Relaxed structures from a DFT study of Zr in place of Hf at the head-to-tail 90° domain wall on (011) in polar orthorhombic (Pca21) HfO2

They can include metastable forms and reference structures, such as a clean host or a free molecule. Learned potentials proposed many of the starting structures, and made any amorphous part.

The defect with the wall at one place (Hf87O176Zr), relaxed in r2SCAN+rVV10:
264
Lattice="7.1141 5.2312 0 0 10.4624 0 3.5564 -0.0795 39.3342" pbc="T T T"
O 1.452 3.368 0.295
O 1.451 8.6 0.295
O 4.873 3.722 0.765
O 1.61 6.052 0.812
O 4.874 8.953 0.765
O 1.61 11.283 0.812
Hf 6.691 7.949 0.859
Hf 6.691 13.181 0.859
Hf 3.173 2.463 0.955
O 5.045 6.359 0.999
Hf 3.173 7.694 0.955
O 5.045 11.59 0.999
O 6.791 9.682 2.126
O 6.791 14.914 2.126
O 2.959 4.055 2.499
O 2.959 9.287 2.499
Hf 4.843 5.035 2.619
O 7.163 7.094 2.615
Hf 4.843 10.267 2.619
O 7.163 12.325 2.615
Hf 1.337 5.393 2.77
O 3.198 6.653 2.768
Hf 1.337 10.625 2.77
O 3.198 11.884 2.768
O 4.962 8.536 3.866
O 4.962 13.767 3.866
O 1.154 3.799 4.339
O 1.154 9.03 4.338
Hf 3.006 2.768 4.41
O 5.434 5.916 4.35
Hf 3.006 7.999 4.41
O 5.434 11.147 4.35
O 1.424 1.201 4.618
O 1.424 6.432 4.618
Hf 6.657 7.669 4.559
Hf 6.658 12.9 4.559
O 3.18 4.511 5.628
O 3.18 9.742 5.628
O 3.667 7.136 6.12
O 6.463 9.238 6.124
O 3.667 12.367 6.12
O 6.463 14.469 6.124
Hf 1.205 5.047 6.198
Hf 1.206 10.278 6.198
Hf 4.868 5.382 6.324
Hf 4.868 10.614 6.324
O 6.734 6.612 6.403
O 6.735 11.843 6.403
O 1.384 3.303 7.418
O 1.384 8.534 7.418
O 4.675 3.813 7.897
O 1.886 5.909 7.9
O 4.675 9.044 7.897
O 1.886 11.14 7.9
Hf 6.52 7.994 7.984
Hf 6.52 13.225 7.984
Hf 3.08 2.44 8.106
Hf 3.08 7.671 8.106
O 4.94 6.434 8.183
O 4.94 11.665 8.183
O 6.706 4.485 9.246
O 6.706 9.716 9.247
O 2.897 4.005 9.677
O 7.203 7.112 9.677
O 2.897 9.236 9.677
O 7.203 12.343 9.677
Hf 4.725 5.059 9.765
Hf 4.725 10.29 9.765
Hf 1.303 5.364 9.889
Hf 1.303 10.595 9.889
O 3.13 6.625 9.957
O 3.13 11.856 9.957
O 4.894 3.336 11.024
O 4.894 8.567 11.024
O 1.194 3.768 11.465
O 5.311 5.976 11.458
O 1.194 8.999 11.464
O 5.311 11.207 11.458
Hf 2.971 2.71 11.578
Hf 6.627 7.71 11.645
Hf 2.971 7.941 11.578
Hf 6.627 12.941 11.645
O 1.357 1.146 11.749
O 1.357 6.377 11.749
O 3.162 4.367 13.041
O 3.161 9.598 13.041
O 6.495 4.098 13.092
O 6.495 9.329 13.092
O 3.511 1.777 13.304
O 3.51 7.008 13.304
Hf 8.271 10.278 13.361
Hf 8.27 15.509 13.361
Hf 4.89 5.357 13.462
O 6.591 6.713 13.45
Hf 4.89 10.588 13.462
O 6.591 11.944 13.45
O 1.367 3.326 14.626
O 1.367 8.557 14.626
O 5.062 3.688 15.093
O 8.312 6.007 15.143
O 5.062 8.918 15.093
O 8.312 11.239 15.143
Hf 3.244 2.684 15.187
Hf 3.244 7.915 15.187
O 4.887 6.323 15.33
Hf 6.76 7.654 15.287
O 4.887 11.554 15.33
Hf 6.76 12.885 15.287
O 3.139 4.417 16.453
O 3.139 9.648 16.453
O 6.97 4.014 16.831
O 6.97 9.245 16.831
O 2.758 1.829 16.941
Hf 5.087 4.997 16.949
O 2.758 7.06 16.941
Hf 5.087 10.228 16.949
Hf 8.591 5.355 17.101
O 6.728 6.612 17.1
Hf 8.591 10.586 17.101
O 6.728 11.844 17.1
O 4.961 3.264 18.19
O 4.961 8.495 18.191
O 4.483 5.875 18.677
Hf 6.918 7.963 18.739
O 8.771 8.995 18.668
O 4.483 11.107 18.677
Hf 6.918 13.194 18.739
O 8.771 14.226 18.668
Hf 3.265 2.398 18.886
O 8.497 6.395 18.947
Hf 3.265 7.629 18.886
O 8.497 11.626 18.948
O 6.738 4.479 19.949
O 6.738 9.71 19.949
O 6.242 7.102 20.447
O 6.242 12.334 20.446
O 3.461 3.963 20.451
Hf 8.714 5.006 20.527
O 3.461 9.195 20.45
Hf 8.715 10.236 20.526
O 3.181 1.34 20.731
Hf 5.048 5.347 20.651
O 3.181 6.572 20.731
Hf 5.048 10.577 20.651
O 8.524 8.484 21.726
O 8.524 13.716 21.725
O 5.252 3.781 22.23
O 8.014 5.866 22.228
O 5.251 9.013 22.229
O 8.014 11.096 22.226
Hf 3.394 2.731 22.308
Hf 3.394 7.964 22.308
Hf 6.83 7.624 22.431
Hf 6.831 12.854 22.43
O 4.969 6.4 22.51
O 4.969 11.631 22.51
O 3.195 4.487 23.498
O 3.194 9.72 23.499
O 2.687 1.872 24.007
O 7.039 3.953 24.01
O 2.681 7.106 24.004
O 7.038 9.187 24.008
Hf 5.182 5.007 24.083
Hf 5.181 10.24 24.086
Hf 8.615 5.347 24.211
Hf 8.616 10.578 24.209
O 6.754 6.57 24.293
O 6.752 11.801 24.291
O 4.98 3.257 25.285
O 4.979 8.485 25.276
O 4.461 5.871 25.774
O 8.824 9.017 25.786
O 4.471 11.099 25.785
O 8.827 14.248 25.787
Hf 6.968 7.964 25.864
Hf 6.97 13.19 25.863
Hf 3.286 2.391 25.99
Hf 3.286 7.624 25.988
O 8.54 6.401 26.072
O 8.538 11.63 26.069
O 6.776 4.488 27.051
O 6.764 9.722 27.053
O 3.483 3.948 27.571
Hf 8.758 5.009 27.647
O 6.26 7.114 27.566
O 3.497 9.185 27.568
Hf 8.749 10.24 27.645
O 6.256 12.339 27.565
Zr 5.077 5.34 27.767
Hf 5.073 10.579 27.769
O 3.211 1.338 27.852
O 3.201 6.574 27.851
O 8.545 8.485 28.842
O 8.547 13.716 28.837
O 8.038 5.866 29.344
O 5.279 9.016 29.347
O 8.038 11.096 29.346
Hf 3.419 2.727 29.427
O 5.276 3.775 29.358
Hf 3.422 7.96 29.425
O 4.992 6.406 29.637
Hf 6.856 7.626 29.552
O 4.996 11.629 29.63
Hf 6.858 12.853 29.551
O 3.219 4.483 30.62
O 3.219 9.715 30.618
O 7.06 3.956 31.131
O 9.828 7.1 31.126
O 7.058 9.188 31.131
O 9.826 12.333 31.124
Hf 5.204 5.009 31.206
Hf 5.205 10.242 31.204
Hf 8.641 5.343 31.329
Hf 8.641 10.575 31.33
O 6.782 6.569 31.412
O 6.78 11.801 31.412
O 5.008 3.26 32.413
O 5.008 8.49 32.41
O 4.502 5.868 32.903
O 8.837 9.009 32.903
O 4.502 11.099 32.903
O 8.837 14.241 32.903
Hf 6.99 7.953 32.987
Hf 6.99 13.185 32.988
Hf 3.313 2.399 33.111
Hf 3.313 7.631 33.11
O 8.567 6.396 33.191
O 8.566 11.627 33.191
O 6.796 4.45 34.242
O 6.796 9.68 34.242
O 3.493 3.964 34.683
O 6.295 7.077 34.68
O 3.494 9.194 34.682
O 6.295 12.307 34.681
Hf 8.779 5.019 34.77
Hf 8.779 10.25 34.77
Hf 5.086 5.325 34.893
Hf 5.086 10.556 34.894
O 3.258 1.352 34.963
O 3.257 6.583 34.962
O 8.604 8.525 36.024
O 8.604 13.756 36.023
O 5.193 3.731 36.469
O 8.179 5.934 36.461
O 5.193 8.962 36.469
O 8.18 11.165 36.461
Hf 3.415 2.673 36.582
Hf 6.871 7.67 36.65
Hf 3.415 7.903 36.581
Hf 6.872 12.901 36.65
O 5.026 6.34 36.754
O 5.026 11.572 36.754
O 10.334 9.564 38.037
O 10.334 14.795 38.037
O 7.001 4.054 38.1
O 7 9.286 38.101
O 9.976 6.972 38.306
O 9.976 12.204 38.306
Hf 5.225 5.008 38.364
Hf 5.225 10.239 38.364
Hf 8.604 5.316 38.465
O 6.9 6.669 38.456
Hf 8.604 10.547 38.465
O 6.9 11.9 38.456

The defect with the wall at one place (Hf87O176Zr), relaxed in r2SCAN+rVV10:
264
Lattice="7.1141 5.2312 0 0 10.4624 0 3.5564 -0.0795 39.3342" pbc="T T T"
O 1.426 3.364 0.302
O 1.426 8.595 0.302
O 4.848 3.721 0.77
O 1.589 6.047 0.819
O 4.848 8.953 0.77
O 1.588 11.279 0.819
Hf 6.666 7.947 0.865
Hf 6.666 13.179 0.865
Hf 3.148 2.46 0.962
O 5.021 6.357 1.006
Hf 3.149 7.691 0.962
O 5.021 11.588 1.006
O 6.769 9.681 2.131
O 6.769 14.912 2.131
O 2.938 4.051 2.506
O 2.938 9.283 2.506
Hf 4.822 5.032 2.625
O 7.147 7.093 2.62
Hf 4.822 10.263 2.625
O 7.147 12.325 2.62
Hf 1.316 5.391 2.777
O 3.179 6.649 2.775
Hf 1.316 10.622 2.777
O 3.179 11.881 2.775
O 4.946 8.531 3.867
O 4.946 13.762 3.867
O 1.137 3.799 4.345
O 1.137 9.03 4.345
Hf 2.989 2.767 4.415
O 5.423 5.911 4.355
Hf 2.99 7.998 4.415
O 5.423 11.142 4.355
O 1.411 1.199 4.624
O 1.411 6.43 4.624
Hf 6.642 7.665 4.564
Hf 6.642 12.896 4.564
O 3.169 4.514 5.626
O 3.169 9.745 5.626
O 3.665 7.138 6.124
O 6.446 9.231 6.127
O 3.665 12.369 6.123
O 6.446 14.462 6.127
Hf 1.193 5.041 6.204
Hf 1.192 10.272 6.203
Hf 4.859 5.382 6.328
Hf 4.859 10.613 6.328
O 6.726 6.607 6.408
O 6.727 11.838 6.408
O 1.383 3.289 7.402
O 1.383 8.52 7.403
O 4.655 3.817 7.907
O 1.893 5.901 7.905
O 4.656 9.049 7.906
O 1.893 11.132 7.903
Hf 6.513 7.999 7.985
Hf 6.513 13.229 7.985
Hf 3.075 2.428 8.107
Hf 3.076 7.66 8.108
O 4.938 6.436 8.187
O 4.938 11.667 8.187
O 6.713 4.523 9.175
O 6.713 9.755 9.176
O 2.868 3.989 9.687
O 7.226 7.142 9.681
O 2.869 9.222 9.685
O 7.22 12.371 9.684
Hf 4.725 5.043 9.76
Hf 4.726 10.276 9.763
Hf 1.291 5.382 9.888
Hf 1.291 10.614 9.886
O 3.153 6.606 9.97
O 3.155 11.837 9.968
O 4.928 3.293 10.962
O 4.928 8.521 10.954
Hf 2.937 2.764 11.541
O 1.08 3.822 11.464
O 5.446 5.907 11.451
Hf 2.939 8.001 11.541
O 1.082 9.053 11.463
O 5.436 11.135 11.463
O 1.369 1.205 11.747
O 1.367 6.437 11.75
Hf 6.621 7.66 11.665
Hf 6.621 12.89 11.667
O 3.131 4.524 12.729
O 3.143 9.758 12.73
O 3.651 1.912 13.243
O 6.423 3.983 13.248
O 3.647 7.15 13.243
O 6.41 9.222 13.246
Hf 8.263 10.276 13.324
Hf 8.272 15.508 13.323
Zr 4.829 5.376 13.444
Hf 4.834 10.614 13.446
O 6.706 6.61 13.528
O 6.696 11.836 13.53
O 1.36 3.291 14.516
O 1.361 8.522 14.519
O 1.868 0.67 15.023
O 4.631 3.81 15.035
O 1.868 5.902 15.022
O 4.628 9.052 15.024
Hf 6.485 7.996 15.102
Hf 6.488 13.226 15.105
Hf 3.049 2.427 15.229
Hf 3.051 7.662 15.229
O 4.914 6.441 15.315
O 4.911 11.665 15.307
O 6.688 4.519 16.297
O 6.688 9.751 16.296
O 2.848 3.993 16.808
O 7.195 7.138 16.802
O 2.849 9.224 16.809
O 7.192 12.367 16.803
Hf 4.703 5.045 16.884
Hf 4.702 10.278 16.882
Hf 8.38 5.38 17.007
Hf 8.38 10.611 17.006
O 3.127 1.375 17.09
O 3.125 6.606 17.089
O 4.898 3.297 18.091
O 4.899 8.527 18.088
O 5.404 5.904 18.581
O 8.184 9.046 18.58
O 5.404 11.136 18.581
O 8.184 14.277 18.58
Hf 2.916 2.759 18.666
Hf 2.917 7.99 18.665
Hf 6.594 7.667 18.788
Hf 6.594 12.898 18.789
O 8.454 6.432 18.869
O 8.454 11.663 18.869
O 3.11 4.486 19.92
O 3.11 9.717 19.92
O 3.611 1.882 20.358
O 6.413 4 20.361
Hf 8.242 5.055 20.447
O 3.612 7.113 20.358
O 6.413 9.231 20.36
Hf 8.242 10.286 20.447
Hf 4.821 5.362 20.571
O 6.649 6.62 20.64
Hf 4.821 10.593 20.571
O 6.649 11.851 20.64
O 8.417 8.561 21.701
O 8.417 13.792 21.701
O 4.714 3.767 22.147
O 8.841 5.97 22.138
O 4.714 8.998 22.147
O 8.841 11.201 22.138
Hf 3.035 2.475 22.328
Hf 3.035 7.706 22.328
Hf 6.492 7.94 22.259
Hf 6.492 13.171 22.259
O 4.881 6.377 22.431
O 4.881 11.608 22.431
O 6.686 4.369 23.715
O 6.686 9.6 23.715
O 2.906 4.091 23.778
O 2.906 9.322 23.778
Hf 4.681 5.044 24.042
O 7.045 7.01 23.983
Hf 4.681 10.276 24.042
O 7.045 12.241 23.983
O 3.007 1.474 24.134
Hf 8.416 5.352 24.143
O 3.007 6.705 24.134
Hf 8.416 10.584 24.142
O 4.898 3.326 25.307
O 4.898 8.557 25.307
O 4.742 6.01 25.823
O 8.59 8.91 25.777
O 4.741 11.241 25.823
O 8.59 14.141 25.777
Hf 6.773 7.906 25.87
Hf 6.773 13.137 25.871
Hf 3.177 2.42 25.967
O 8.419 6.315 26.011
Hf 3.177 7.652 25.967
O 8.419 11.547 26.011
O 6.673 4.408 27.138
O 6.673 9.639 27.138
O 3.39 4.013 27.511
O 3.39 9.244 27.511
Hf 8.621 4.992 27.631
O 6.301 7.051 27.626
Hf 8.621 10.224 27.631
O 6.302 12.282 27.626
O 3.152 1.379 27.779
Hf 5.013 5.351 27.782
O 3.152 6.61 27.779
Hf 5.013 10.582 27.782
O 8.502 8.493 28.878
O 8.502 13.724 28.878
O 5.196 3.756 29.35
O 5.196 8.987 29.35
Hf 3.344 2.725 29.422
O 8.03 5.873 29.362
Hf 3.344 7.956 29.422
O 8.03 11.104 29.362
O 4.926 6.389 29.629
Hf 6.807 7.626 29.571
O 4.926 11.62 29.629
Hf 6.807 12.857 29.571
O 3.17 4.468 30.639
O 3.17 9.699 30.639
O 7.002 3.964 31.135
O 9.797 7.093 31.131
O 7.001 9.195 31.135
O 9.797 12.324 31.131
Hf 5.144 5.004 31.21
Hf 5.144 10.235 31.21
Hf 8.596 5.34 31.335
Hf 8.596 10.571 31.335
O 6.73 6.569 31.415
O 6.73 11.8 31.415
O 4.965 3.26 32.428
O 4.965 8.491 32.428
O 4.463 5.866 32.911
O 8.79 9.002 32.908
O 4.463 11.097 32.911
O 8.79 14.233 32.908
Hf 6.943 7.951 32.995
Hf 6.944 13.182 32.996
Hf 3.27 2.397 33.118
Hf 3.27 7.628 33.117
O 8.524 6.391 33.195
O 8.524 11.622 33.194
O 6.757 4.444 34.255
O 6.757 9.675 34.255
O 3.453 3.962 34.689
O 6.26 7.07 34.688
O 3.453 9.193 34.689
O 6.26 12.302 34.688
Hf 8.739 5.016 34.776
Hf 8.739 10.247 34.776
Hf 5.047 5.322 34.901
Hf 5.047 10.553 34.901
O 3.22 1.35 34.968
O 3.22 6.581 34.968
O 8.569 8.523 36.033
O 8.569 13.754 36.033
O 5.158 3.727 36.475
O 8.149 5.931 36.468
O 5.158 8.958 36.475
O 8.148 11.162 36.468
Hf 3.38 2.669 36.588
Hf 3.38 7.9 36.588
Hf 6.837 7.667 36.657
Hf 6.837 12.898 36.657
O 4.992 6.336 36.761
O 4.992 11.567 36.761
O 10.304 9.559 38.047
O 10.304 14.79 38.047
O 6.97 4.052 38.106
O 6.97 9.283 38.106
O 9.948 6.969 38.313
O 9.948 12.2 38.313
Hf 5.195 5.004 38.372
Hf 5.195 10.235 38.372
Hf 8.575 5.313 38.473
O 6.872 6.667 38.463
Hf 8.575 10.544 38.472
O 6.871 11.898 38.463

The defect with the wall at one place (Hf87O176Zr), relaxed in r2SCAN+rVV10:
264
Lattice="7.1141 5.2312 0 0 10.4624 0 3.5564 -0.0795 39.3342" pbc="T T T"
O 1.451 3.371 0.294
O 1.45 8.603 0.294
O 4.876 3.721 0.764
O 1.599 6.058 0.809
O 4.876 8.952 0.764
O 1.599 11.289 0.809
Hf 6.693 7.946 0.859
Hf 6.693 13.177 0.859
Hf 3.174 2.466 0.952
O 5.045 6.357 0.997
Hf 3.174 7.697 0.952
O 5.045 11.588 0.997
O 6.791 9.68 2.126
O 6.791 14.911 2.126
O 2.96 4.058 2.496
O 2.96 9.289 2.496
Hf 4.844 5.036 2.618
O 7.16 7.093 2.615
Hf 4.843 10.267 2.618
O 7.16 12.324 2.616
Hf 1.336 5.394 2.768
O 3.196 6.655 2.764
Hf 1.336 10.625 2.768
O 3.196 11.886 2.763
O 4.961 8.536 3.865
O 4.961 13.768 3.865
O 1.153 3.799 4.337
O 5.432 5.917 4.349
O 1.153 9.03 4.336
O 5.432 11.148 4.349
Hf 3.005 2.768 4.408
Hf 3.005 7.999 4.408
O 1.424 1.201 4.615
O 1.424 6.432 4.616
Hf 6.656 7.669 4.558
Hf 6.657 12.901 4.558
O 3.179 4.511 5.626
O 3.179 9.742 5.626
O 3.666 7.137 6.118
O 6.462 9.239 6.122
O 3.666 12.368 6.118
O 6.462 14.47 6.122
Hf 1.205 5.047 6.197
Hf 1.205 10.278 6.196
Hf 4.867 5.383 6.322
Hf 4.867 10.614 6.322
O 6.734 6.613 6.401
O 6.734 11.844 6.402
O 1.383 3.303 7.416
O 1.384 8.535 7.415
O 4.674 3.814 7.895
O 1.886 5.91 7.898
O 4.674 9.045 7.895
O 1.886 11.141 7.898
Hf 6.52 7.994 7.982
Hf 6.52 13.226 7.983
Hf 3.079 2.44 8.104
Hf 3.079 7.671 8.104
O 4.939 6.434 8.181
O 4.939 11.666 8.181
O 6.706 4.487 9.243
O 6.706 9.718 9.244
O 2.897 4.006 9.675
O 7.203 7.113 9.675
O 2.897 9.237 9.675
O 7.203 12.345 9.675
Hf 4.724 5.059 9.763
Hf 4.724 10.291 9.762
Hf 1.303 5.364 9.887
Hf 1.303 10.596 9.887
O 3.129 6.625 9.955
O 3.129 11.857 9.955
O 4.895 3.336 11.02
O 4.894 8.568 11.021
O 1.194 3.769 11.463
O 5.312 5.977 11.455
O 1.195 8.999 11.462
O 5.312 11.208 11.455
Hf 2.971 2.711 11.575
Hf 6.627 7.711 11.643
Hf 2.971 7.942 11.575
Hf 6.627 12.942 11.643
O 1.357 1.147 11.748
O 1.357 6.378 11.747
O 3.161 4.37 13.037
O 3.161 9.6 13.038
O 6.495 4.099 13.089
O 6.495 9.33 13.09
O 3.513 1.779 13.302
O 3.512 7.01 13.302
O 6.591 6.713 13.448
Hf 8.27 10.278 13.359
O 6.591 11.945 13.449
Hf 8.27 15.509 13.358
Hf 4.89 5.357 13.46
Hf 4.89 10.589 13.459
O 1.368 3.326 14.622
O 1.368 8.557 14.623
O 5.063 3.688 15.091
O 8.309 6.006 15.141
O 5.063 8.918 15.092
O 8.311 11.239 15.143
Hf 3.244 2.685 15.186
Hf 3.245 7.914 15.185
O 4.887 6.323 15.328
Hf 6.762 7.652 15.285
O 4.888 11.555 15.328
Hf 6.761 12.884 15.286
O 3.14 4.418 16.45
O 3.14 9.647 16.449
O 6.971 4.014 16.829
O 6.972 9.242 16.83
O 2.752 1.832 16.937
Hf 5.088 4.997 16.948
O 2.759 7.06 16.94
Hf 5.089 10.226 16.944
Hf 8.593 5.355 17.099
O 6.726 6.611 17.099
Hf 8.592 10.586 17.101
O 6.728 11.842 17.1
O 4.962 3.265 18.189
O 4.963 8.5 18.199
O 4.483 5.876 18.678
Hf 6.922 7.96 18.737
O 8.775 8.996 18.666
O 4.475 11.112 18.666
Hf 6.919 13.196 18.738
O 8.772 14.227 18.666
Hf 3.265 2.399 18.885
O 8.497 6.395 18.945
Hf 3.265 7.628 18.886
O 8.499 11.626 18.948
O 6.739 4.483 19.946
O 6.751 9.71 19.945
O 6.243 7.105 20.448
O 6.248 12.343 20.448
O 3.464 3.963 20.451
Hf 8.713 5.006 20.528
O 3.45 9.188 20.455
Hf 8.723 10.238 20.53
Zr 5.054 10.57 20.649
O 3.171 1.345 20.732
Hf 5.05 5.347 20.653
O 3.181 6.57 20.734
O 8.523 8.486 21.728
O 8.521 13.718 21.733
O 5.252 3.782 22.231
O 8.013 5.864 22.231
O 5.249 9.003 22.242
O 8.013 11.097 22.229
Hf 3.394 2.731 22.311
Hf 3.391 7.961 22.313
Hf 6.833 7.621 22.435
Hf 6.83 12.856 22.436
O 4.97 6.396 22.512
O 4.966 11.635 22.519
O 3.192 4.486 23.501
O 3.193 9.717 23.504
O 2.682 1.872 24.009
O 7.036 3.954 24.014
O 2.685 7.101 24.011
O 7.038 9.184 24.013
Hf 5.18 5.007 24.088
Hf 5.18 10.237 24.09
Hf 8.614 5.345 24.214
Hf 8.614 10.576 24.214
O 6.752 6.569 24.296
O 6.753 11.8 24.296
O 4.976 3.25 25.279
O 4.977 8.482 25.283
O 4.468 5.864 25.788
O 8.823 9.015 25.792
O 4.468 11.096 25.789
O 8.823 14.245 25.792
Hf 6.965 7.961 25.869
Hf 6.965 13.192 25.869
Hf 3.285 2.39 25.992
Hf 3.286 7.622 25.993
O 8.538 6.399 26.075
O 8.537 11.63 26.075
O 6.762 4.486 27.058
O 6.762 9.717 27.059
O 3.493 3.952 27.57
Hf 8.75 5.007 27.648
O 6.254 7.103 27.567
O 3.493 9.184 27.571
Hf 8.751 10.238 27.648
O 6.253 12.334 27.567
Hf 5.07 5.345 27.771
Hf 5.07 10.576 27.77
O 3.208 1.337 27.854
O 3.208 6.568 27.854
O 8.547 8.482 28.839
O 8.547 13.713 28.839
O 5.277 3.783 29.349
O 8.039 5.865 29.347
O 5.277 9.014 29.349
O 8.039 11.096 29.347
Hf 3.421 2.728 29.426
Hf 3.421 7.96 29.427
O 4.994 6.399 29.632
Hf 6.855 7.623 29.551
O 4.994 11.63 29.632
Hf 6.855 12.854 29.551
O 3.218 4.483 30.62
O 3.218 9.714 30.619
O 7.058 3.956 31.131
O 9.828 7.1 31.125
O 7.058 9.188 31.131
O 9.828 12.332 31.125
Hf 5.204 5.01 31.205
Hf 5.204 10.242 31.205
Hf 8.641 5.344 31.329
Hf 8.641 10.575 31.329
O 6.78 6.57 31.412
O 6.78 11.801 31.412
O 5.007 3.26 32.411
O 5.007 8.491 32.411
O 4.502 5.868 32.903
O 8.836 9.01 32.903
O 4.502 11.099 32.903
O 8.837 14.241 32.903
Hf 6.99 7.954 32.987
Hf 6.99 13.186 32.987
Hf 3.312 2.399 33.111
Hf 3.313 7.631 33.111
O 8.566 6.397 33.191
O 8.566 11.628 33.191
O 6.795 4.45 34.241
O 6.795 9.682 34.24
O 3.493 3.964 34.683
O 6.294 7.077 34.68
O 3.494 9.195 34.683
O 6.294 12.309 34.68
Hf 8.778 5.019 34.769
Hf 8.778 10.25 34.769
Hf 5.085 5.326 34.893
Hf 5.085 10.557 34.893
O 3.256 1.352 34.962
O 3.256 6.583 34.963
O 8.602 8.524 36.022
O 8.602 13.756 36.022
O 5.194 3.733 36.468
O 8.176 5.932 36.46
O 5.195 8.964 36.468
O 8.176 11.163 36.46
Hf 3.415 2.674 36.58
Hf 6.871 7.669 36.65
Hf 3.415 7.905 36.58
Hf 6.871 12.901 36.65
O 5.025 6.343 36.754
O 5.025 11.574 36.754
O 10.335 9.567 38.032
O 10.334 14.799 38.031
O 7.001 4.052 38.103
O 7 9.283 38.103
O 9.972 6.976 38.303
O 9.972 12.207 38.303
Hf 5.225 5.009 38.364
Hf 5.225 10.24 38.364
Hf 8.605 5.315 38.464
O 6.897 6.666 38.456
Hf 8.605 10.547 38.464
O 6.897 11.897 38.456
